Relaxed point defects in SnCu2Cl4 (I422)

Each is one defect in a periodic cell, named by the atoms that it adds and removes. Nearby atoms may have rearranged, and its site needn't be the most stable one. Unless it was free, the lattice is the bulk crystal's, which may come from another functional.

One Cl vacancy (Cl31Cu16Sn8, charge +1), loosely relaxed in r2SCAN+rVV10:
55
Lattice="6.9394 -6.9394 6.2109 6.9394 6.9394 6.2109 -6.9394 -6.9394 6.2109" pbc="T T T"
Cu -0.121 -3.492 3.129
Sn -3.2 -3.24 3.12
Cu 3.428 -0.056 3.095
Cl 1.231 -4.698 4.635
Cl -1.204 -2.224 4.686
Cl 2.234 -1.233 4.665
Cl 4.703 1.209 4.666
Cu 6.099 -4.162 5.554
Sn 0.335 -6.812 6.129
Cu -3.619 -6.81 6.166
Cu 0.001 -3.547 6.196
Cu 3.389 -0.019 6.231
Sn -6.585 -6.762 6.26
Sn 0.323 0.148 6.322
Cl -2.308 -8.111 7.681
Cl 4.695 -8.149 7.72
Cl 1.241 -2.263 7.736
Cl 4.791 -1.205 7.728
Cl 5.696 2.247 7.736
Cl 2.288 -5.708 7.802
Cl -4.668 -5.592 7.8
Cl -1.198 -4.745 7.772
Cl 5.817 -4.575 7.773
Cl 2.298 1.185 7.845
Cl 8.165 4.686 7.821
Sn -3.278 -10.147 9.134
Sn 3.703 -3.184 9.163
Cu -0.025 -10.4 9.308
Cu 3.422 -7.13 9.325
Cu -0.119 -3.372 9.26
Sn -3.053 -3.405 9.382
Cu 3.593 -0.113 9.369
Cu 6.195 -4.301 10.021
Cl -1.265 -9.09 10.783
Cl 1.216 -4.649 10.81
Cl 5.732 -2.192 10.849
Cl 9.15 -1.259 10.767
Cl 1.235 -11.616 10.869
Cl 2.195 -8.219 10.946
Cl 4.641 -5.819 10.867
Cl -1.168 -2.202 10.912
Cl 2.248 -1.245 10.869
Cl 4.707 1.247 10.878
Cl 11.555 1.178 10.89
Cl 8.221 -4.746 10.974
Sn 0.166 -6.596 12.253
Cu 6.9 -3.415 12.43
Cu 10.215 -0.049 12.41
Cu 3.301 -7.006 12.513
Cu 0.065 -3.499 12.456
Cl 4.699 -8.209 13.96
Cl 2.225 -5.637 13.974
Cl 5.7 -4.696 13.972
Cl 8.173 -2.238 13.972
Cu 3.416 -6.995 15.429

One Cu vacancy (Cl32Cu15Sn8, charge -1), loosely relaxed in r2SCAN+rVV10:
55
Lattice="6.9394 -6.9394 6.2109 6.9394 6.9394 6.2109 -6.9394 -6.9394 6.2109" pbc="T T T"
Cu 3.393 -0.007 3.068
Cl 1.176 -4.736 4.64
Cl 2.187 -1.219 4.64
Cl 4.603 1.259 4.612
Cl -1.225 -2.26 4.689
Cu 0.062 -3.522 6.217
Cu 3.38 0.035 6.185
Sn 0.225 0.166 6.25
Cl -2.335 -8.131 7.697
Cl -4.709 -5.622 7.735
Cl 5.644 -4.738 7.711
Cl 4.668 -1.23 7.675
Cl 5.708 2.224 7.696
Cl 4.65 -8.214 7.788
Cl 2.217 -5.746 7.784
Cl -1.236 -4.73 7.752
Cl 1.171 -2.219 7.752
Cl 8.108 -2.241 7.788
Cl 2.22 1.211 7.786
Cl 8.194 4.652 7.836
Sn -3.298 -10.162 9.221
Cu 6.728 -3.445 9.189
Cu 3.482 -6.986 9.345
Cu -0.067 -3.465 9.319
Sn -3.111 -3.412 9.346
Cu 3.525 -0.172 9.32
Sn 3.85 3.434 9.294
Cu 6.807 3.466 9.282
Cu -0.156 -10.393 9.395
Sn 3.602 -3.46 9.479
Cl 1.174 -11.609 10.842
Cl -1.287 -9.083 10.845
Cl 1.247 -4.685 10.804
Cl 8.064 -4.708 10.801
Cl 2.226 -1.299 10.837
Cl 4.644 1.211 10.83
Cl 2.26 -8.257 10.883
Cl 4.615 -5.712 10.912
Cl -1.22 -2.265 10.912
Cl 5.696 -2.273 10.866
Cl 9.169 -1.253 10.87
Cl 11.597 1.204 10.899
Sn 0.063 -13.365 12.345
Cu 0.184 -3.466 12.414
Cu 6.986 -3.541 12.43
Sn 7.279 0.011 12.405
Cu 10.366 -0.04 12.444
Cu 3.243 0.054 12.356
Sn 0.226 -7.328 12.51
Cu 3.27 -6.932 12.45
Cl 4.692 -8.149 13.95
Cl 2.234 -5.693 14.025
Cl 5.694 -4.695 13.983
Cl 8.068 -2.23 13.988
Cu 3.49 -6.958 15.513

One Sn vacancy (Cl32Cu16Sn7, charge -2), loosely relaxed in r2SCAN+rVV10:
55
Lattice="6.9394 -6.9394 6.2109 6.9394 6.9394 6.2109 -6.9394 -6.9394 6.2109" pbc="T T T"
Cu 3.079 -0.435 2.856
Cu -0.295 -3.331 2.983
Cl 1.121 -4.689 4.617
Cl 4.627 1.155 4.559
Cl -1.244 -2.218 4.706
Cl 2.198 -1.251 4.741
Cu -3.617 -6.928 6.24
Sn 0.422 -6.911 6.198
Cu 0.086 -3.388 6.206
Cu 3.358 0.161 6.172
Cu 6.936 3.589 6.251
Cl 4.679 -8.251 7.748
Cl -2.248 -8.188 7.698
Cl -1.19 -4.714 7.719
Cl 5.649 -4.667 7.719
Cl 8.111 -2.206 7.735
Cl 4.653 -1.169 7.692
Cl 5.681 2.187 7.705
Cl 2.269 -5.716 7.753
Cl -4.64 -5.615 7.806
Cl 1.216 -2.272 7.845
Cl 2.234 1.225 7.83
Cl 8.225 4.623 7.855
Cu 3.741 -6.856 9.229
Cu 6.721 -3.43 9.247
Sn -3.215 -3.717 9.324
Sn 3.626 -3.175 9.258
Cu -0.086 -10.469 9.387
Sn -3.386 -10.267 9.368
Cu -0.179 -3.452 9.367
Cu 3.432 -0.293 9.378
Sn 3.526 3.298 9.356
Cl 2.249 -8.108 10.764
Cl 8.091 -4.7 10.804
Cl 4.605 1.219 10.822
Cl 1.314 -11.547 10.851
Cl -1.249 -9.147 10.864
Cl 1.18 -4.695 10.896
Cl -1.277 -2.243 10.912
Cl 5.752 -2.196 10.885
Cl 9.186 -1.19 10.865
Cl 11.575 1.368 10.883
Cl 4.682 -5.734 10.965
Cl 2.195 -1.279 10.956
Cu -0.005 -10.479 12.397
Cu 3.239 -6.971 12.441
Sn 0.359 -6.901 12.431
Sn 6.837 -6.783 12.399
Cu 6.998 -3.525 12.418
Cu 10.592 -0.028 12.401
Cl 4.717 -8.113 13.904
Cl 5.72 -4.701 13.963
Cl 8.1 -2.231 13.968
Cl 2.233 -5.759 14.056
Cu 3.755 -7.023 15.628

One interstitial Cl atom (Cl33Cu16Sn8, charge -1), loosely relaxed in r2SCAN+rVV10:
57
Lattice="6.9394 -6.9394 6.2109 6.9394 6.9394 6.2109 -6.9394 -6.9394 6.2109" pbc="T T T"
Sn 0.031 -0.07 0.574
Cu -0.096 -3.368 3.133
Cl -0.013 -0.013 3.131
Cu 3.333 -0.009 3.124
Cl 1.209 -4.736 4.615
Cl 4.627 1.233 4.658
Cl -1.332 -2.449 4.838
Cl 2.422 -1.373 4.778
Cu 6.817 3.142 6.128
Cu 3.286 0.175 6.227
Cu 0.124 -3.592 6.265
Cl 4.51 -8.204 7.571
Cl 5.662 -4.507 7.592
Cl 8.141 4.454 7.629
Cl -4.526 -5.593 7.673
Cl 4.659 -1.18 7.699
Cl -2.316 -8.169 7.751
Cl 2.291 -5.691 7.789
Cl -1.218 -4.786 7.785
Cl 1.215 -2.276 7.796
Cl 8.151 -2.215 7.796
Cl 2.191 1.27 7.849
Cl 5.676 2.169 7.825
Sn 3.52 -3.162 9.203
Sn -3.165 -10.357 9.327
Cu 3.697 -6.915 9.305
Sn -3.15 -3.482 9.301
Cu 6.847 -3.54 9.295
Cu -0.158 -3.426 9.295
Cu 3.349 -0.205 9.293
Sn 3.521 3.219 9.457
Cl -1.189 -9.092 10.797
Cl 2.287 -8.16 10.821
Cl 1.188 -4.773 10.772
Cl 5.696 -2.161 10.807
Cl 9.162 -1.233 10.816
Cl 4.611 1.149 10.826
Cl 11.678 1.267 10.844
Cl 1.269 -11.57 10.857
Cl -1.23 -2.254 10.913
Cl 2.166 -1.306 10.864
Cl 8.139 -4.449 11.021
Cl 4.507 -5.654 11.056
Sn 6.981 -6.78 11.877
Cu 0.109 -10.213 12.342
Cu 10.249 0.135 12.291
Sn 0.351 -6.894 12.411
Cu 3.355 -0.115 12.376
Sn 7.294 -0.006 12.425
Cu 3.28 -7.073 12.532
Cu 6.769 -3.171 12.523
Cl 4.732 -8.177 13.996
Cl 2.243 -5.721 14.043
Cl 5.716 -4.688 13.955
Cl 8.111 -2.162 14.029
Cu 6.884 -3.527 15.533
Cu 3.591 -6.951 15.558

One interstitial Cu atom (Cl32Cu17Sn8, charge +1), relaxed in r2SCAN+rVV10:
57
Lattice="6.9394 -6.9394 6.2109 6.9394 6.9394 6.2109 -6.9394 -6.9394 6.2109" pbc="T T T"
Cu -0.202 -3.459 3.123
Sn -3.153 -3.395 3.076
Cu 2.089 0.089 3.168
Cl 1.179 -4.669 4.637
Cl -1.292 -2.221 4.7
Cl 2.179 -1.319 4.825
Cl 4.597 1.314 4.8
Cu 3.202 -6.968 6.245
Cu -0.027 -3.53 6.226
Cu 6.909 -3.479 6.222
Cu 6.932 3.778 6.236
Sn 0.231 -6.964 6.26
Cu 3.407 0.012 6.299
Sn 0.12 0.02 6.456
Cl -2.323 -8.248 7.618
Cl -4.755 -5.64 7.575
Cl 4.612 -8.142 7.732
Cl 5.572 -4.705 7.693
Cl 5.686 2.285 7.711
Cl 2.109 -5.725 7.819
Cl -1.328 -4.734 7.753
Cl 1.041 -2.231 7.825
Cl 8.075 -2.248 7.776
Cl 4.646 -1.245 7.783
Cl 2.142 1.203 7.816
Cl 8.124 4.747 7.897
Sn -3.334 -3.343 9.195
Cu 3.423 -7.013 9.325
Cu -0.222 -3.522 9.35
Cu 6.732 -3.501 9.257
Cu 10.355 -0.131 9.317
Sn 3.698 -3.408 9.372
Cu 3.459 -0.124 9.364
Sn 10.413 3.396 9.36
Cu -2.3 -7.141 9.481
Cl 8.073 -4.779 10.739
Cl 1.053 -11.608 10.791
Cl -1.326 -9.156 10.843
Cl 2.103 -8.177 10.833
Cl 4.572 -5.695 10.847
Cl 4.638 1.28 10.786
Cl 1.083 -4.648 10.94
Cl 5.673 -2.293 10.892
Cl -1.319 -2.167 10.851
Cl 9.1 -1.295 10.854
Cl 2.12 -1.205 10.895
Cl 11.466 1.206 10.879
Cu 3.222 -6.858 12.343
Cu 3.523 0.028 12.331
Sn 0.228 -6.847 12.418
Cu 6.913 -3.697 12.395
Cl 4.542 -8.172 13.883
Cl 8.037 -2.272 13.887
Cl 2.197 -5.68 14.027
Cl 5.608 -4.769 13.975
Cu 6.754 -3.402 15.448
Sn 6.996 -6.764 18.419

One interstitial Sn atom (Cl32Cu16Sn9, charge +2), loosely relaxed in r2SCAN+rVV10:
57
Lattice="6.9394 -6.9394 6.2109 6.9394 6.9394 6.2109 -6.9394 -6.9394 6.2109" pbc="T T T"
Cl 1.269 -4.718 4.639
Cl -1.194 -2.28 4.696
Cl 2.218 -1.236 4.656
Cl 4.612 1.282 4.689
Cu -3.635 -6.895 6.206
Sn 0.343 -6.917 6.238
Cu 3.3 -6.903 6.196
Cu 0.07 -3.651 6.242
Cu 3.352 0.051 6.213
Cu 6.959 3.398 6.238
Sn 0.069 -0.034 6.763
Cl -2.314 -8.18 7.692
Cl 8.177 -2.223 7.729
Cl 4.637 -1.249 7.707
Cl 4.66 -8.137 7.764
Cl -4.702 -5.696 7.829
Cl 2.253 -5.651 7.776
Cl -1.276 -4.738 7.769
Cl 5.71 -4.671 7.75
Cl 1.114 -2.254 7.821
Cl 2.196 1.177 7.839
Cl 5.662 2.198 7.75
Cl 8.118 4.668 7.823
Cu -0.182 -10.231 9.231
Sn -3.31 -10.17 9.264
Cu 3.406 -6.927 9.325
Sn 6.899 -6.881 9.312
Sn -3.274 -3.6 9.347
Sn 3.687 -3.268 9.298
Cu 6.856 -3.276 9.289
Cu 10.322 -0.066 9.296
Cu 6.863 3.332 9.327
Sn 3.76 3.384 9.337
Cu -3.349 -7.032 9.352
Cu -0.176 -3.582 9.379
Cu 3.576 -0.117 9.355
Cl 1.116 -11.612 10.774
Cl 2.247 -8.235 10.845
Cl 8.101 -4.672 10.786
Cl 11.634 1.156 10.84
Cl -1.27 -9.146 10.882
Cl 4.682 -5.746 10.863
Cl 1.234 -4.688 10.871
Cl -1.209 -2.219 10.916
Cl 5.655 -2.218 10.894
Cl 9.197 -1.293 10.857
Cl 2.164 -1.204 10.852
Cl 4.613 1.26 10.894
Cu 0.043 -10.358 12.398
Cu 3.332 -6.992 12.419
Sn 0.351 -6.895 12.4
Cu 6.96 -3.465 12.397
Cl 5.733 -4.737 13.945
Cl 8.156 -2.244 13.931
Cl 4.739 -8.108 13.963
Cl 2.285 -5.67 13.966
Sn 6.934 -6.81 18.156

Cu in place of one Sn atom (Cl32Cu17Sn7, charge -1), relaxed in r2SCAN+rVV10:
56
Lattice="6.9394 -6.9394 6.2109 6.9394 6.9394 6.2109 -6.9394 -6.9394 6.2109" pbc="T T T"
Cu 3.275 -0.246 3.026
Cl 1.202 -4.732 4.643
Cl 4.594 1.13 4.587
Cl -1.256 -2.304 4.744
Cl 2.171 -1.284 4.71
Cu -3.649 -6.785 6.176
Cu 0.067 -3.498 6.238
Cu 6.904 -3.198 6.228
Cu 3.302 0.095 6.202
Cl -2.391 -8.214 7.633
Cl 2.34 -5.719 7.715
Cl 5.641 -4.604 7.687
Cl 5.695 2.147 7.749
Cl 4.767 -8.257 7.828
Cl -1.199 -4.785 7.765
Cl 1.224 -2.333 7.832
Cl 8.135 -2.182 7.838
Cl 4.565 -1.199 7.77
Cl 2.193 1.226 7.829
Cl 8.149 4.581 7.836
Cl -4.703 -5.642 7.851
Sn 3.637 -3.373 9.065
Sn -3.567 -10.122 9.178
Cu 3.697 -6.835 9.243
Cu 0.057 -10.356 9.324
Sn -3.194 -3.708 9.267
Cu 6.717 -3.451 9.292
Sn 3.763 3.415 9.282
Cu 6.728 3.439 9.333
Cu -0.125 -3.464 9.364
Cu 3.304 -0.25 9.435
Cl -1.244 -9.107 10.804
Cl 2.291 -8.123 10.779
Cl 8.105 -4.678 10.828
Cl 4.629 1.167 10.818
Cl 1.281 -11.435 10.949
Cl 1.22 -4.764 10.852
Cl 5.75 -2.18 10.91
Cl 9.228 -1.177 10.865
Cl 11.89 1.054 10.921
Cl 4.704 -5.742 10.965
Cl -1.328 -2.406 10.961
Cl 1.83 -1.033 10.969
Sn 0.342 -7.007 12.307
Sn 7.275 -0.058 12.313
Sn 6.918 -6.682 12.443
Cu 0.051 -3.562 12.425
Cu 6.917 -3.575 12.432
Cu 3.318 -7.022 12.482
Cu 10.566 -0.116 12.453
Cl 8.146 -2.217 13.915
Cl 4.744 -8.164 13.957
Cl 2.291 -5.717 14.041
Cl 5.717 -4.689 14.027
Cu 3.641 -6.896 15.542
Cu 7.044 -6.582 17.133

Sn in place of one Cu atom (Cl32Cu15Sn9, charge +1), loosely relaxed in r2SCAN+rVV10:
56
Lattice="6.9394 -6.9394 6.2109 6.9394 6.9394 6.2109 -6.9394 -6.9394 6.2109" pbc="T T T"
Cu -0.176 -3.586 3.232
Sn -3.257 -3.464 3.198
Cl 2.206 -1.165 4.481
Cl 1.243 -4.703 4.689
Cl -1.298 -2.26 4.723
Cl 4.634 1.298 4.732
Cu 3.354 -0.115 6.149
Sn 0.392 -6.906 6.191
Cu 0.004 -3.544 6.217
Sn 6.427 -3.453 6.169
Sn 0.346 0.014 6.245
Cu 6.83 3.265 6.199
Cu 3.436 -6.907 6.274
Cl -2.528 -8.078 7.538
Cl -4.738 -5.556 7.639
Cl 4.676 -1.429 7.587
Cl -1.291 -4.725 7.737
Cl 1.194 -2.228 7.696
Cl 2.297 1.145 7.75
Cl 4.67 -8.239 7.763
Cl 5.7 2.145 7.81
Cl 8.019 4.619 7.765
Cl 2.246 -5.757 7.872
Cl 8.171 -2.179 7.918
Cl 5.795 -5.138 8.27
Sn -3.255 -10.093 9.087
Cu -3.436 -6.539 9.214
Cu -0.236 -3.309 9.181
Cu 3.549 -0.17 9.217
Cu 0.103 -10.35 9.293
Cu 6.976 -3.476 9.339
Sn -3.292 -3.445 9.279
Cu 3.531 -7.117 9.411
Sn 3.763 -3.668 9.552
Cl -1.165 -8.711 10.308
Cl 1.221 -11.696 10.709
Cl 1.119 -4.67 10.769
Cl 2.187 -1.336 10.761
Cl 4.665 1.149 10.772
Cl 2.217 -8.307 10.929
Cl 8.224 -4.683 10.92
Cl 5.69 -2.296 10.884
Cl -1.216 -2.211 10.922
Cl 9.262 -1.141 10.856
Cl 4.459 -5.755 11.093
Cl 11.644 1.417 11.079
Cu 3.132 0.147 12.198
Sn 0.291 -6.633 12.396
Sn 0.23 -0.288 12.441
Cu 6.946 -3.583 12.457
Cu 3.193 -7.129 12.594
Cl 8.229 -2.245 13.867
Cl 2.235 -5.63 14.043
Cl 5.671 -4.656 14.025
Cl 4.689 -8.091 14.088
Cu 3.61 -6.702 15.63
